Relaxed point defects in Al4SbAs3 (P-43m)

Each is one defect in a periodic cell, named by the atoms that it adds and removes. Nearby atoms may have rearranged, and its site needn't be the most stable one. Unless it was free, the lattice is the bulk crystal's, which may come from another functional.

Ta in place of one Al atom (Al23As18Sb6Ta, charge -3, atomic moments summing to 1.6 μB), loosely relaxed in r2SCAN+rVV10:
48
Lattice="-5.7898 -5.7898 5.7898 -5.7898 5.7898 5.7898 -5.7898 0 -11.5796" pbc="T T T"
Al -7.208 -1.427 -10.102
Al -7.353 1.41 -7.207
As -8.578 -2.947 -6.006
Sb -11.553 -0.05 -5.771
As -8.723 2.883 -5.803
Sb -5.913 -0.145 -5.66
Sb -11.401 -5.573 -5.597
Al -4.301 1.419 -4.292
Al -10.062 1.521 -4.276
Al -7.571 -1.819 -4.052
Ta -9.725 -3.806 -3.852
As -2.841 -0.002 -2.868
As -8.65 0.096 -2.874
As -11.563 2.891 -2.921
As -11.881 -2.854 -2.794
Al -7.665 -3.993 -1.873
Al -9.847 -1.804 -1.775
Al -12.996 1.411 -1.593
Al -4.22 -1.503 -1.488
Al -7.27 1.566 -1.494
Al -10.107 4.274 -1.45
Al -15.902 -1.412 -1.434
Sb -11.446 -0.136 -0.143
Sb -5.795 -0.009 0.001
As -8.667 2.894 0.044
As -8.688 -2.911 0.122
Al -13.013 -1.547 1.433
Al -7.301 -1.504 1.547
Al -10.093 1.448 1.46
Al -4.296 1.519 1.51
Al -7.237 4.346 1.458
As -11.529 -2.914 2.876
As -5.797 -2.905 2.888
As -14.449 -0.205 2.868
As -8.674 0.018 2.921
As -2.914 -0.011 2.87
As -11.451 2.892 2.908
As -5.78 2.943 2.914
Al -4.267 -1.543 4.244
Al -7.24 -4.315 4.348
Al -10.144 -1.444 4.298
Al -7.26 1.503 4.303
Sb -11.735 0.155 5.618
As -8.742 -2.89 5.744
As -8.624 2.916 5.821
Al -10.139 1.491 7.217
Al -7.401 -1.504 7.267
As -8.749 0.018 8.63

Ta in place of one Al atom (Al23As18Sb6Ta, charge -1, atomic moments summing to 1.6 μB), loosely relaxed in r2SCAN+rVV10:
48
Lattice="-5.7898 -5.7898 5.7898 -5.7898 5.7898 5.7898 -5.7898 0 -11.5796" pbc="T T T"
Al -7.242 -1.453 -10.099
Al -7.352 1.457 -7.256
As -8.601 -2.835 -5.928
Sb -5.789 -0.018 -5.768
As -8.72 2.878 -5.798
Sb -11.444 -5.64 -5.647
Al -7.335 -1.554 -4.269
Al -10.084 1.497 -4.286
Ta -9.815 -4.028 -3.996
As -8.68 0.015 -2.906
As -2.862 -0.011 -2.873
As -11.586 2.879 -2.911
As -5.763 2.862 -2.905
As -11.775 -2.832 -2.832
Al -7.401 -4.239 -1.616
Al -10.023 -1.625 -1.619
Al -15.906 -1.453 -1.455
Al -4.277 -1.503 -1.502
Al -13.051 1.452 -1.548
Al -7.294 1.506 -1.508
Al -10.099 4.215 -1.463
Sb -11.521 -0.053 -0.055
As -8.687 -2.906 0.021
Sb -5.797 -0.001 0.002
As -8.671 2.87 0.034
Al -13.028 -1.577 1.446
Al -10.045 -4.315 1.509
Al -7.308 -1.501 1.503
Al -10.091 1.475 1.497
Al -4.304 1.523 1.502
Al -7.268 4.312 1.484
As -5.819 -2.904 2.881
As -14.398 -0.196 2.947
As -8.689 0 2.904
As -2.912 0.001 2.865
As -11.554 2.896 2.886
As -5.794 2.922 2.91
Al -4.313 -1.499 4.227
Al -7.255 -4.313 4.336
Al -10.111 -1.486 4.283
Al -7.291 1.503 4.29
Sb -11.621 0.064 5.733
As -8.722 -2.896 5.759
Sb -5.796 -0.023 5.789
As -8.659 2.919 5.795
Al -7.386 -1.478 7.264
Al -10.097 1.52 7.265
As -8.739 0.018 8.671

Ta in place of one Al atom (Al23As18Sb6Ta, charge +1, atomic moments summing to 0.7 μB), loosely relaxed in r2SCAN+rVV10:
48
Lattice="-5.7898 -5.7898 5.7898 -5.7898 5.7898 5.7898 -5.7898 0 -11.5796" pbc="T T T"
Al -7.32 1.477 -7.272
As -8.655 -2.834 -5.842
Sb -5.761 0.018 -5.8
As -8.697 2.879 -5.797
Sb -11.547 -5.779 -5.744
Al -7.264 -1.46 -4.28
Al -10.085 1.485 -4.293
Ta -9.97 -4.238 -4.186
As -5.787 -2.884 -2.904
As -11.636 -2.841 -2.879
As -8.681 0.011 -2.894
As -2.867 -0.009 -2.869
As -11.584 2.884 -2.906
As -5.764 2.862 -2.894
Al -7.28 -4.265 -1.504
Al -15.855 -1.501 -1.512
Al -10.06 -1.476 -1.487
Al -4.29 -1.493 -1.493
Al -13.074 1.481 -1.54
Al -7.283 1.495 -1.495
Al -10.106 4.214 -1.452
As -8.687 -2.898 -0.006
Sb -11.588 0.01 -0.001
Sb -5.791 -0.001 0.008
As -8.671 2.872 0.023
Al -10.043 -4.303 1.514
Al -13.02 -1.583 1.459
Al -7.301 -1.496 1.494
Al -1.521 -1.508 1.518
Al -10.077 1.493 1.511
Al -4.303 1.515 1.501
Al -7.286 4.294 1.505
As -5.803 -2.898 2.877
As -14.43 -0.134 2.922
As -8.687 -0.002 2.894
As -2.901 0.014 2.878
As -5.795 2.908 2.903
Al -4.326 -1.472 4.239
Al -7.287 -4.259 4.297
Al -10.077 -1.501 4.272
Al -7.297 1.507 4.282
As -8.703 -2.894 5.785
Sb -11.588 -0.013 5.768
Sb -5.801 0.003 5.779
As -8.683 2.903 5.782
Al -7.344 -1.464 7.258
Al -10.099 1.513 7.262
As -8.719 0.02 8.67

Ta in place of one Al atom (Al47As36Sb12Ta, charge +2), loosely relaxed in r2SCAN+rVV10:
96
Lattice="5.7898 11.5796 5.7898 5.7898 5.7898 -11.5796 -5.7898 11.5796 -5.7898" pbc="T T T"
Al 1.464 15.809 -13.032
As -2.889 14.473 -11.582
As 2.91 14.464 -11.568
Sb 0.011 17.368 -11.56
As 2.904 20.256 -11.562
Al 4.232 10.127 -10.119
Al 1.5 13.076 -10.079
Al -1.505 15.859 -10.078
Al 4.29 15.871 -10.063
Al 1.51 18.87 -10.056
Al 4.299 21.66 -10.065
As 0.001 8.683 -8.682
As 5.722 8.696 -8.669
As 2.889 11.59 -8.671
As 0.017 14.486 -8.688
As 5.804 14.481 -8.679
As 2.898 17.365 -8.674
As 0.008 20.258 -8.675
As 5.791 20.255 -8.683
As 2.897 23.152 -8.685
As 5.796 26.033 -8.685
Al 1.505 10.07 -7.298
Al 7.348 10.096 -7.269
Al -1.444 13.035 -7.35
Al 4.301 13.091 -7.294
Al 1.517 15.866 -7.278
Al 7.299 15.879 -7.283
Al 4.289 18.87 -7.287
Al 1.508 21.656 -7.29
Al 7.283 21.658 -7.303
Al 4.279 24.648 -7.288
Al 4.234 7.244 -7.237
As -2.875 14.488 -5.865
As 2.895 8.696 -5.777
Sb 0.021 11.578 -5.783
Sb 5.797 11.574 -5.797
As 2.907 14.467 -5.786
As 8.711 14.496 -5.787
Sb -0.002 17.366 -5.787
Sb 5.785 17.364 -5.789
As 2.886 20.25 -5.79
As 8.67 20.258 -5.787
Sb 5.789 23.154 -5.787
Sb -5.712 11.637 -5.716
Al 1.503 7.286 -4.294
Al -1.449 10.019 -4.329
Al 4.306 10.076 -4.277
Al 1.526 13.08 -4.285
Al 7.312 13.082 -4.291
Al 4.292 15.865 -4.286
Al 1.503 18.873 -4.271
Al 7.273 18.869 -4.29
Al 4.288 21.637 -4.302
Ta -4.185 13.196 -4.191
Al -1.475 15.887 -4.238
Al 10.071 15.857 -4.236
As -2.889 5.782 -2.892
As 2.912 5.801 -2.904
As 0.014 8.673 -2.882
As -2.89 11.521 -2.893
As 2.909 11.575 -2.896
As 0.02 14.467 -2.89
As 5.793 14.46 -2.906
As -2.882 17.387 -2.886
As 2.898 17.362 -2.895
As 8.67 17.368 -2.895
As 0.007 20.286 -2.871
As 2.898 23.158 -2.913
Al 1.464 4.338 -1.562
Al -1.503 7.288 -1.506
Al 4.29 7.301 -1.493
Al 1.521 10.08 -1.505
Al -1.467 13.119 -1.471
Al 4.296 13.08 -1.504
Al 7.282 15.847 -1.505
Al 1.518 15.871 -1.494
Al -1.479 18.883 -1.483
Al 4.295 18.858 -1.514
Al 1.559 21.647 -1.512
Sb 0.01 5.802 0.007
As 2.904 8.691 0.011
Sb 0.009 11.561 0.003
Sb 5.793 11.574 -0.007
As 2.899 14.465 -0.002
Sb 0.005 17.357 0.002
Sb 5.796 17.363 -0.004
As 2.898 20.242 0.003
Al 1.51 7.31 1.506
Al 4.3 10.089 1.506
Al 1.51 13.089 1.507
Al 7.293 13.079 1.48
Al 4.279 15.868 1.49
Al 1.506 18.85 1.503
As 2.917 11.58 2.914
As 5.795 14.469 2.877
Al 4.282 13.125 4.278

Ta in place of one Al atom (Al23As18Sb6Ta, charge +2), loosely relaxed in HSE06:
48
Lattice="-5.7898 -5.7898 5.7898 -5.7898 5.7898 5.7898 -5.7898 0 -11.5796" pbc="T T T"
Al -7.312 -1.509 -10.037
Al -7.339 1.444 -7.242
As -8.675 -2.881 -5.857
Sb -5.784 -0.007 -5.782
As -8.693 2.883 -5.784
Sb -11.534 -5.744 -5.748
Al -10.084 1.482 -4.292
Ta -9.991 -4.214 -4.211
Al -7.267 -1.485 -4.24
As -11.636 -2.891 -2.891
As -8.68 0.01 -2.893
As -2.872 -0.007 -2.871
As -11.575 2.892 -2.907
As -5.775 2.875 -2.89
Al -13.043 1.447 -1.562
Al -7.257 -4.255 -1.482
Al -15.824 -1.513 -1.517
Al -10.019 -1.492 -1.48
Al -4.291 -1.484 -1.49
Al -7.278 1.497 -1.489
Al -10.115 4.225 -1.445
As -8.684 -2.916 0.009
Sb -11.572 -0.01 -0.016
Sb -5.794 0 0.008
As -8.666 2.885 0.015
Al -10.065 -4.308 1.523
Al -13.016 -1.566 1.455
Al -7.302 -1.488 1.493
Al -10.063 1.485 1.495
Al -4.32 1.518 1.504
Al -7.284 4.304 1.506
As -5.801 -2.901 2.868
As -14.462 -0.076 2.901
As -8.683 0.002 2.897
As -2.911 0.012 2.882
As -11.559 2.888 2.889
As -5.797 2.922 2.916
Al -4.359 -1.463 4.232
Al -7.31 -4.236 4.277
Al -10.079 -1.493 4.272
Al -7.298 1.512 4.283
As -8.712 -2.897 5.788
Sb -11.58 -0.014 5.776
Sb -5.799 0.013 5.782
As -8.668 2.921 5.781
Al -7.344 -1.461 7.23
Al -10.09 1.52 7.251
As -8.712 0.013 8.659

Ta in place of one Al atom (Al23As18Sb6Ta, charge +1, atomic moments summing to 0.7 μB), loosely relaxed in HSE06:
48
Lattice="-5.7898 -5.7898 5.7898 -5.7898 5.7898 5.7898 -5.7898 0 -11.5796" pbc="T T T"
Al -7.313 1.475 -7.277
As -8.669 -2.847 -5.829
Sb -5.765 0.015 -5.794
As -8.692 2.877 -5.8
Sb -11.538 -5.774 -5.74
Al -7.271 -1.469 -4.278
Al -10.084 1.49 -4.293
Ta -9.986 -4.246 -4.202
As -11.622 -2.851 -2.891
As -5.784 -2.884 -2.903
As -8.68 0.013 -2.896
As -2.867 -0.006 -2.871
As -11.587 2.883 -2.902
As -5.768 2.866 -2.897
Al -7.285 -4.26 -1.508
Al -15.855 -1.502 -1.509
Al -10.056 -1.48 -1.493
Al -4.287 -1.494 -1.493
Al -13.075 1.478 -1.531
Al -7.285 1.498 -1.496
Al -10.107 4.222 -1.458
As -8.687 -2.897 -0.005
Sb -11.581 0.006 -0.001
Sb -5.791 0 0.005
As -8.675 2.876 0.021
Al -10.045 -4.301 1.513
Al -13.027 -1.574 1.46
Al -7.299 -1.496 1.496
Al -1.517 -1.506 1.517
Al -10.075 1.493 1.512
Al -4.301 1.513 1.499
Al -7.286 4.293 1.506
As -5.801 -2.898 2.881
As -14.446 -0.114 2.908
As -8.686 -0.001 2.896
As -2.901 0.011 2.88
As -5.791 2.905 2.901
Al -4.324 -1.475 4.245
Al -7.283 -4.262 4.301
Al -10.079 -1.501 4.274
Al -7.297 1.508 4.283
As -8.7 -2.892 5.785
Sb -11.592 -0.006 5.768
Sb -5.799 0.006 5.78
As -8.684 2.9 5.788
Al -7.337 -1.467 7.26
Al -10.098 1.509 7.267
As -8.715 0.017 8.674

Ta in place of one Al atom (Al23As18Sb6Ta, atomic moments summing to 1.3 μB), relaxed in HSE06:
48
Lattice="-5.7898 -5.7898 5.7898 -5.7898 5.7898 5.7898 -5.7898 0 -11.5796" pbc="T T T"
Al -7.32 1.494 -7.275
As -8.64 -2.844 -5.863
Sb -11.566 -5.776 -5.779
Sb -5.773 0.007 -5.803
As -8.697 2.886 -5.784
Al -7.278 -1.484 -4.297
Al -10.081 1.493 -4.292
Ta -10.01 -4.229 -4.231
As -11.647 -2.851 -2.86
As -5.792 -2.886 -2.891
As -8.687 -0.002 -2.899
As -2.889 -0.003 -2.9
As -11.572 2.89 -2.909
As -5.772 2.871 -2.898
Al -7.28 -4.292 -1.495
Al -10.084 -1.491 -1.494
Al -4.284 -1.499 -1.501
Al -13.059 1.495 -1.53
Al -7.293 1.496 -1.506
Al -10.076 4.248 -1.482
As -8.68 -2.892 -0.008
Sb -11.58 0.008 0.014
Sb -5.79 -0.001 -0.006
As -8.681 2.874 0.019
Al -10.06 -4.294 1.491
Al -13.056 -1.542 1.496
Al -7.296 -1.497 1.496
Al -10.08 1.499 1.522
Al -4.288 1.506 1.484
Al -7.286 4.283 1.506
As -5.803 -2.892 2.888
As -14.427 -0.073 2.936
As -8.686 -0.002 2.902
As -2.895 0.012 2.871
As -5.784 2.886 2.891
Al -4.299 -1.478 4.25
Al -7.29 -4.292 4.288
Al -10.081 -1.504 4.284
Al -7.29 1.503 4.291
Al -4.293 4.285 4.291
As -8.687 -2.892 5.778
Sb -11.576 -0.003 5.797
Sb -5.794 -0.006 5.786
As -8.691 2.89 5.793
Al -7.327 -1.477 7.285
Al -10.088 1.506 7.296
Al -7.29 4.287 7.286
As -8.704 0.013 8.69

Ta in place of one Al atom (Al23As18Sb6Ta, charge -2, atomic moments summing to 1.2 μB), loosely relaxed in HSE06:
48
Lattice="-5.7898 -5.7898 5.7898 -5.7898 5.7898 5.7898 -5.7898 0 -11.5796" pbc="T T T"
Al -7.22 -1.442 -10.098
Al -7.346 1.435 -7.244
As -8.583 -2.873 -5.908
Sb -11.578 -0.02 -5.776
As -8.72 2.879 -5.807
Sb -5.802 -0.039 -5.745
Sb -11.413 -5.6 -5.607
Al -10.076 1.512 -4.275
Al -7.366 -1.607 -4.209
Ta -9.767 -3.982 -3.912
As -8.655 0.05 -2.9
As -2.852 -0.01 -2.86
As -11.597 2.872 -2.893
As -11.824 -2.856 -2.848
Al -7.688 -3.998 -1.849
Al -9.802 -1.886 -1.822
Al -4.259 -1.504 -1.488
Al -13.014 1.4 -1.509
Al -7.287 1.535 -1.493
Al -10.101 4.216 -1.454
Al -15.918 -1.433 -1.439
Sb -11.414 -0.162 -0.162
Sb -5.8 -0.005 0.012
As -8.667 -2.883 0.143
As -8.677 2.872 0.055
Al -12.987 -1.559 1.396
Al -7.242 4.355 1.449
Al -10.056 -4.328 1.53
Al -10.12 1.433 1.463
Al -4.307 1.522 1.511
Al -7.289 -1.48 1.577
As -11.55 -2.913 2.89
As -5.795 -2.916 2.914
As -14.412 -0.253 2.903
As -8.699 0.022 2.937
As -2.916 -0.014 2.874
As -11.507 2.894 2.888
As -5.796 2.941 2.909
Al -4.295 -1.519 4.264
Al -10.163 -1.439 4.321
Al -7.288 1.52 4.304
Al -7.252 -4.319 4.362
Sb -11.747 0.171 5.622
As -8.743 -2.885 5.758
As -8.657 2.918 5.826
Al -10.149 1.477 7.227
Al -7.403 -1.476 7.264
As -8.754 0.028 8.671

Ta in place of one Al atom (Al23As18Sb6Ta, charge -4, atomic moments summing to 1.1 μB), loosely relaxed in HSE06:
48
Lattice="-5.7898 -5.7898 5.7898 -5.7898 5.7898 5.7898 -5.7898 0 -11.5796" pbc="T T T"
Al -7.305 1.412 -7.232
As -8.608 -2.952 -6.021
Sb -11.552 -0.049 -5.777
As -8.714 2.861 -5.813
Sb -5.905 -0.152 -5.653
Sb -11.346 -5.525 -5.562
Al -10.048 1.493 -4.266
Al -12.952 4.38 -4.319
Al -7.608 -1.929 -4.043
Ta -9.744 -3.775 -3.822
As -8.658 0.027 -2.872
As -2.822 0.008 -2.873
As -11.551 2.879 -2.91
As -11.931 -2.795 -2.837
Al -7.783 -3.933 -1.934
Al -9.862 -1.913 -1.763
Al -12.992 1.405 -1.557
Al -4.193 -1.498 -1.483
Al -7.287 1.541 -1.509
Al -10.095 4.303 -1.46
Al -15.904 -1.399 -1.409
Sb -11.422 -0.156 -0.142
Sb -5.785 -0.006 0.001
As -8.677 2.89 0.042
As -8.638 -2.881 0.17
Al -13.019 -1.543 1.416
Al -7.223 4.345 1.446
Al -10.071 -4.367 1.47
Al -10.113 1.455 1.477
Al -4.286 1.526 1.498
Al -7.28 -1.478 1.594
As -14.464 -0.196 2.819
As -11.538 -2.93 2.858
As -5.784 -2.904 2.897
As -8.684 0.034 2.947
As -2.898 -0.007 2.856
As -5.767 2.946 2.92
As -11.443 2.892 2.953
Al -4.253 -1.541 4.24
Al -10.185 -1.437 4.297
Al -7.258 1.518 4.319
Al -7.21 -4.331 4.362
Sb -11.768 0.184 5.607
As -8.757 -2.896 5.7
As -8.614 2.928 5.851
Al -7.443 -1.493 7.224
Al -10.151 1.477 7.215
As -8.75 0.026 8.641

Ta in place of one Al atom (Al23As18Sb6Ta, charge -3, atomic moments summing to 1.6 μB), loosely relaxed in HSE06:
48
Lattice="-5.7898 -5.7898 5.7898 -5.7898 5.7898 5.7898 -5.7898 0 -11.5796" pbc="T T T"
Al -7.185 -1.411 -10.122
Al -7.344 1.402 -7.208
As -8.595 -2.957 -6.006
Sb -11.556 -0.04 -5.771
As -8.716 2.886 -5.808
Sb -5.91 -0.148 -5.659
Sb -11.36 -5.54 -5.571
Al -4.301 1.419 -4.307
Al -10.061 1.529 -4.279
Al -7.575 -1.822 -4.069
Ta -9.747 -3.811 -3.867
As -2.839 0.005 -2.874
As -8.652 0.088 -2.88
As -11.567 2.893 -2.921
As -11.881 -2.856 -2.798
Al -7.673 -4.011 -1.884
Al -9.861 -1.802 -1.778
Al -12.987 1.408 -1.573
Al -4.218 -1.503 -1.49
Al -7.273 1.568 -1.498
Al -10.109 4.281 -1.453
Al -15.916 -1.402 -1.415
Sb -11.438 -0.142 -0.137
Sb -5.793 -0.009 -0.006
As -8.675 2.895 0.048
As -8.681 -2.907 0.108
Al -13.014 -1.538 1.433
Al -7.295 -1.503 1.547
Al -10.102 1.447 1.464
Al -4.295 1.518 1.503
Al -7.231 4.344 1.458
As -14.472 -0.201 2.847
As -11.523 -2.914 2.872
As -5.793 -2.914 2.892
As -8.681 0.013 2.926
As -2.909 -0.016 2.861
As -11.466 2.893 2.912
As -5.773 2.939 2.919
Al -4.27 -1.536 4.249
Al -10.152 -1.442 4.315
Al -7.266 1.507 4.307
Al -7.219 -4.337 4.362
Sb -11.746 0.163 5.624
As -8.729 -2.897 5.738
As -8.63 2.917 5.835
Al -10.14 1.472 7.221
Al -7.398 -1.498 7.266
As -8.745 0.016 8.651

Ta in place of one Al atom (Al23As18Sb6Ta, charge -1, atomic moments summing to 1.6 μB), relaxed in HSE06:
48
Lattice="-5.7898 -5.7898 5.7898 -5.7898 5.7898 5.7898 -5.7898 0 -11.5796" pbc="T T T"
Al -7.245 -1.459 -10.106
Al -7.34 1.466 -7.265
As -8.609 -2.839 -5.911
Sb -11.58 -0.016 -5.787
Sb -5.779 -0.007 -5.784
As -8.711 2.881 -5.796
Sb -11.462 -5.66 -5.671
Al -7.317 -1.538 -4.289
Al -10.079 1.501 -4.284
Ta -9.865 -4.079 -4.061
As -8.684 0.001 -2.908
As -2.87 -0.01 -2.882
As -11.585 2.883 -2.909
As -5.761 2.863 -2.903
As -11.741 -2.838 -2.838
Al -7.384 -4.256 -1.6
Al -10.054 -1.588 -1.583
Al -15.905 -1.46 -1.459
Al -4.281 -1.502 -1.501
Al -13.053 1.462 -1.538
Al -7.299 1.503 -1.512
Al -10.09 4.221 -1.469
As -8.687 -2.901 0.009
Sb -11.542 -0.034 -0.03
Sb -5.798 0.001 -0.002
As -8.676 2.867 0.034
Al -10.048 -4.311 1.5
Al -13.037 -1.567 1.463
Al -7.304 -1.502 1.501
Al -10.091 1.479 1.507
Al -4.302 1.516 1.497
Al -7.269 4.307 1.485
As -5.813 -2.902 2.887
As -14.412 -0.169 2.941
As -8.687 -0.003 2.906
As -2.907 0.001 2.863
As -11.565 2.898 2.887
As -5.791 2.914 2.907
Al -4.306 -1.494 4.239
Al -7.26 -4.318 4.329
Al -10.106 -1.488 4.292
Al -7.287 1.5 4.293
Sb -11.615 0.056 5.746
As -8.71 -2.897 5.767
As -8.667 2.912 5.795
Al -7.366 -1.478 7.272
Al -10.096 1.512 7.272
As -8.73 0.015 8.678

Mn in place of one Al atom (Al23As18MnSb6, charge +4, atomic moments summing to 2.6 μB), loosely relaxed in r2SCAN+rVV10:
48
Lattice="-5.7898 -5.7898 5.7898 -5.7898 5.7898 5.7898 -5.7898 0 -11.5796" pbc="T T T"
Al -7.281 -1.481 -10.059
Al -7.355 1.49 -7.297
As -8.675 -2.914 -5.812
Sb -5.82 -0.03 -5.824
As -8.7 2.884 -5.788
Sb -11.458 -5.649 -5.673
Al -10.073 1.493 -4.292
Mn -9.95 -4.167 -4.17
Al -7.286 -1.514 -4.241
As -11.619 -2.927 -2.92
As -8.677 -0.019 -2.883
As -2.882 -0.006 -2.872
As -11.567 2.899 -2.924
As -5.787 2.875 -2.894
Al -7.275 -4.266 -1.52
Al -10.023 -1.555 -1.519
Al -15.837 -1.48 -1.485
Al -4.258 -1.502 -1.499
Al -13.059 1.51 -1.549
Al -7.306 1.533 -1.49
Al -10.092 4.264 -1.506
As -8.698 -2.96 0.006
Sb -11.568 -0.041 -0.03
Sb -5.802 -0.044 0.006
As -8.671 2.923 0.003
Al -10.096 -4.318 1.525
Al -13.062 -1.558 1.473
Al -7.335 -1.533 1.497
Al -10.038 1.519 1.491
Al -4.328 1.556 1.514
Al -7.29 4.316 1.516
As -5.792 -2.919 2.886
As -14.464 -0.03 2.869
As -8.69 -0.021 2.889
As -2.922 -0.023 2.872
As -11.558 2.885 2.887
As -5.805 2.942 2.934
Al -7.317 -4.24 4.293
Al -10.092 -1.505 4.265
Al -4.327 -1.508 4.264
Al -7.298 1.524 4.28
As -8.728 -2.901 5.789
Sb -11.567 -0.009 5.792
Sb -5.81 -0.028 5.781
As -8.639 2.928 5.78
Al -7.341 -1.503 7.252
Al -10.058 1.557 7.264
As -8.694 -0.006 8.679

Mn in place of one Al atom (Al23As18MnSb6, charge +2, atomic moments summing to 2.7 μB), relaxed in r2SCAN+rVV10:
48
Lattice="-5.7898 -5.7898 5.7898 -5.7898 5.7898 5.7898 -5.7898 0 -11.5796" pbc="T T T"
Al -7.282 -1.488 -10.045
Al -7.334 1.47 -7.273
As -8.669 -2.887 -5.846
Sb -5.791 -0.02 -5.804
As -8.7 2.883 -5.79
Sb -11.485 -5.683 -5.694
Al -10.085 1.483 -4.296
Mn -9.959 -4.174 -4.178
Al -7.298 -1.517 -4.247
As -11.635 -2.897 -2.899
As -8.679 0.002 -2.896
As -2.863 -0.006 -2.865
As -11.573 2.889 -2.912
As -5.781 2.874 -2.896
Al -13.07 1.475 -1.553
Al -7.297 -4.249 -1.519
Al -15.837 -1.486 -1.488
Al -10.026 -1.531 -1.519
Al -4.274 -1.489 -1.493
Al -7.288 1.507 -1.501
Al -10.089 4.239 -1.489
As -8.694 -2.92 0.008
Sb -11.59 -0.031 -0.033
Sb -5.8 -0.005 0.006
As -8.67 2.889 0.006
Al -10.068 -4.314 1.529
Al -13.058 -1.559 1.477
Al -7.309 -1.503 1.502
Al -10.059 1.487 1.487
Al -4.308 1.523 1.513
Al -7.291 4.297 1.508
As -5.806 -2.904 2.878
As -14.454 -0.05 2.894
As -8.687 -0.004 2.893
As -2.908 0.002 2.88
As -11.558 2.887 2.886
As -5.796 2.93 2.924
Al -4.332 -1.498 4.249
Al -7.288 -4.252 4.304
Al -10.081 -1.503 4.265
Al -7.296 1.509 4.283
As -8.714 -2.9 5.786
Sb -11.592 -0.003 5.766
Sb -5.802 -0.014 5.783
As -8.653 2.924 5.787
Al -7.339 -1.491 7.258
Al -10.086 1.536 7.263
As -8.72 0.013 8.661

Mn in place of one Al atom (Al23As18MnSb6, atomic moments summing to 3.8 μB), loosely relaxed in r2SCAN+rVV10:
48
Lattice="-5.7898 -5.7898 5.7898 -5.7898 5.7898 5.7898 -5.7898 0 -11.5796" pbc="T T T"
Al -7.268 -1.472 -10.038
Al -7.313 1.501 -7.268
As -8.69 -2.9 -5.878
Sb -5.773 -0.009 -5.801
As -8.685 2.885 -5.768
Sb -11.527 -5.72 -5.732
Al -7.303 -1.521 -4.327
Al -10.084 1.485 -4.294
Mn -9.975 -4.186 -4.189
As -11.671 -2.911 -2.915
As -8.691 -0.027 -2.909
As -2.865 -0.007 -2.869
As -11.556 2.889 -2.898
As -5.773 2.863 -2.893
Al -7.303 -4.318 -1.525
Al -15.822 -1.467 -1.469
Al -10.102 -1.532 -1.529
Al -4.295 -1.501 -1.502
Al -13.066 1.508 -1.532
Al -7.293 1.477 -1.506
Al -10.054 4.257 -1.483
As -8.696 -2.917 -0.023
Sb -11.594 -0.015 -0.016
Sb -5.786 0.004 0.011
As -8.667 2.871 0.02
Al -10.062 -4.311 1.507
Al -13.054 -1.535 1.511
Al -7.316 -1.5 1.477
Al -10.085 1.482 1.493
Al -4.293 1.526 1.512
Al -7.276 4.289 1.51
As -5.809 -2.878 2.872
As -14.47 -0.08 2.886
As -8.688 0.001 2.895
As -2.906 0.021 2.896
As -11.588 2.887 2.882
As -5.781 2.928 2.935
Al -7.278 -4.25 4.307
Al -10.087 -1.501 4.277
Al -4.297 -1.49 4.257
Al -7.29 1.506 4.296
As -8.705 -2.879 5.786
Sb -11.575 0.001 5.786
Sb -5.798 -0.012 5.783
As -8.659 2.929 5.794
Al -7.326 -1.482 7.287
Al -10.084 1.528 7.279
As -8.694 0.027 8.669

Mn in place of one Al atom (Al23As18MnSb6, charge -2, atomic moments summing to 4.1 μB), loosely relaxed in r2SCAN+rVV10:
48
Lattice="-5.7898 -5.7898 5.7898 -5.7898 5.7898 5.7898 -5.7898 0 -11.5796" pbc="T T T"
Al -7.306 1.501 -7.279
As -8.648 -2.869 -5.887
Sb -11.565 -0.01 -5.78
Sb -5.787 -0.019 -5.784
As -8.698 2.893 -5.798
Sb -11.496 -5.697 -5.708
Al -7.329 -1.55 -4.304
Al -10.063 1.525 -4.274
Mn -9.913 -4.115 -4.123
As -11.68 -2.87 -2.862
As -8.693 -0.011 -2.906
As -2.881 -0.009 -2.893
As -11.586 2.894 -2.907
As -5.762 2.872 -2.897
Al -7.366 -4.269 -1.58
Al -10.087 -1.562 -1.551
Al -4.283 -1.511 -1.51
Al -13.066 1.503 -1.515
Al -7.32 1.518 -1.532
Al -10.061 4.247 -1.497
As -8.691 -2.901 0.005
Sb -11.567 -0.023 -0.005
Sb -5.808 0.004 -0.019
As -8.678 2.875 0.03
Al -10.06 -4.3 1.501
Al -13.077 -1.542 1.515
Al -7.302 -1.51 1.5
Al -1.468 -1.459 1.466
Al -10.08 1.492 1.511
Al -4.293 1.502 1.488
Al -7.277 4.287 1.499
As -5.801 -2.897 2.886
As -14.449 -0.1 2.921
As -8.682 -0.004 2.905
As -2.898 0.011 2.873
As -11.57 2.893 2.886
As -5.784 2.896 2.9
Al -7.263 -4.328 4.313
Al -10.084 -1.505 4.293
Al -4.276 -1.493 4.258
Al -7.284 1.491 4.297
As -8.689 -2.896 5.779
Sb -11.609 0.029 5.753
As -8.679 2.898 5.794
Al -7.319 -1.488 7.305
Al -10.092 1.496 7.281
As -8.705 0.014 8.681
Al -10.113 -1.46 10.11
